Relaxed surfaces of InGaO3 (R-3)

Miller indices refer to the conventional cell with roughly a = 5.2 Å, c = 14.1 Å. A slab's termination, or an adsorbate's site, needn't be the most stable one. Unless it was free, the lattice is the bulk crystal's, which may come from another functional.

A (0001) slab (6 Ga, 6 In and 18 O atoms), relaxed in r2SCAN:
30
Lattice="5.2264 0 0 -2.6132 4.5262 0 0 0 27.9702" pbc="T T F"
Ga 0 0 7.961
O 1.757 0.137 8.043
O 4.229 1.454 8.043
O 1.853 2.936 8.043
In 0 3.017 8.948
In 2.613 1.509 9.518
O 0.719 1.589 10.53
O -1.596 3.109 10.53
O 0.877 4.354 10.53
Ga 0 0 11.427
Ga 0 3.017 11.881
O -0.671 1.41 12.751
O 1.727 3.239 12.751
O -1.056 4.402 12.751
In 2.613 1.509 13.548
In 0 0 14.422
O 3.285 0.098 15.219
O 1.056 1.632 15.219
O 3.499 2.795 15.219
Ga 0 3.017 16.089
Ga 2.613 1.509 16.543
O -0.877 1.681 17.44
O 1.596 2.926 17.44
O -0.719 4.446 17.44
In 0 0 18.452
In 0 3.017 19.022
O 3.61 0.055 19.927
O 0.856 1.372 19.927
O 3.373 3.099 19.927
Ga 2.613 1.509 20.009

A (10-11) slab (6 Ga, 6 In and 18 O atoms), relaxed in r2SCAN:
30
Lattice="5.2264 0 0 -2.6132 4.9404 0 0 0 26.9087" pbc="T T F"
O -1.251 3.722 7.106
O 1.226 1.944 7.89
Ga 2.472 3.291 7.96
In 2.245 0.147 8.302
O 1.644 4.854 8.621
In -0.107 1.715 9.572
O 3.23 2.6 9.58
O 1.418 0.196 10.305
Ga 2.573 3.812 10.858
O 0.772 3.082 11.042
O 4.285 0.54 11.43
Ga -0.065 4.777 11.894
O -1.581 3.454 12.364
In 0.002 1.899 12.751
O 1.902 1.106 13.194
O 0.711 3.835 13.714
In 2.611 3.042 14.158
O 4.194 1.486 14.545
Ga 2.678 0.164 15.014
O -1.671 4.4 15.479
O 1.841 1.858 15.867
Ga 0.04 1.129 16.051
O 1.195 4.744 16.604
O -0.616 2.341 17.328
In 2.72 3.225 17.336
O 0.97 0.087 18.287
In 0.368 4.794 18.607
Ga 0.141 1.649 18.948
O 1.387 2.996 19.018
O 3.864 1.218 19.802

A (01-15) slab (10 Ga, 10 In and 30 O atoms), relaxed in r2SCAN:
50
Lattice="5.2264 0 0 2.6132 8.8903 0 0 0 26.2571" pbc="T T F"
O 7.438 8.519 6.968
O 5.553 3.302 7.074
In 5.026 1.461 7.715
Ga 5.403 4.822 7.948
O 4.704 6.501 8.181
In 2.761 7.319 8.465
O 3.164 2.039 8.573
O 1.893 5.262 8.635
Ga 2.795 3.746 9.198
O 0.854 0.445 9.439
O 4.505 4.358 9.647
O 6.279 8.274 10.031
Ga 2.574 0.995 10.082
In 5.226 6.508 10.3
O 1.929 2.954 10.647
O 3.262 6.936 10.845
Ga 7.819 8.849 11.193
In 5.248 3.398 11.343
O 4.156 1.609 11.354
O 1.709 0.605 11.914
O 6.111 5.434 11.87
Ga 2.619 6.055 12.463
O 3.667 4.407 12.581
In 2.626 2.564 12.724
O 7.125 7.946 12.834
O 5.941 3.15 13.424
In 5.213 8.531 13.534
O 4.172 6.688 13.677
Ga 5.221 5.041 13.794
O 3.518 1.601 14.343
O 1.728 5.661 14.387
O 1.071 0.596 14.903
In 2.592 7.697 14.914
Ga 5.247 2.246 15.065
O 4.578 4.16 15.412
O 5.911 8.142 15.61
In 2.614 4.588 15.958
Ga 2.653 1.21 16.175
O 1.561 2.821 16.226
O 3.335 6.738 16.61
O 4.372 1.76 16.819
Ga 5.044 7.35 17.059
O 5.946 5.833 17.622
O 2.063 0.167 17.684
In 5.079 3.777 17.792
O 3.135 4.594 18.076
Ga 2.436 6.273 18.309
In 5.426 0.745 18.542
O 7.513 7.794 19.184
O 5.628 2.577 19.289

A (01-12) slab (6 Ga, 6 In and 18 O atoms), relaxed in r2SCAN:
30
Lattice="5.2264 0 0 0 5.5889 0 0 0 24.4049" pbc="T T F"
O 4.562 3.882 7.215
O 3.504 1.2 7.36
In 2.75 4.821 7.556
Ga 5.083 2.13 7.777
O 1.049 0.644 8.221
O 1.592 3.216 8.352
Ga 2.602 1.704 9.095
In 0.043 4.644 9.207
O 4.34 2.53 9.524
O 3.313 5.378 9.635
O 1.906 1.564 10.933
O 0.883 4.426 11.136
In 0.007 2.352 11.394
Ga 2.623 5.261 11.428
O 4.168 0.758 12.249
O 3.671 3.79 12.156
In 2.606 2.197 13.011
Ga 5.217 4.876 12.977
O 1.73 0.122 13.269
O 0.707 2.985 13.472
O 4.526 4.759 14.77
O 3.5 2.018 14.881
In 2.571 5.494 15.198
Ga 0.011 2.845 15.309
O 1.021 1.333 16.053
O 1.564 3.904 16.184
Ga 2.756 2.418 16.628
In 5.089 5.316 16.849
O 4.336 3.349 17.045
O 3.278 0.666 17.19
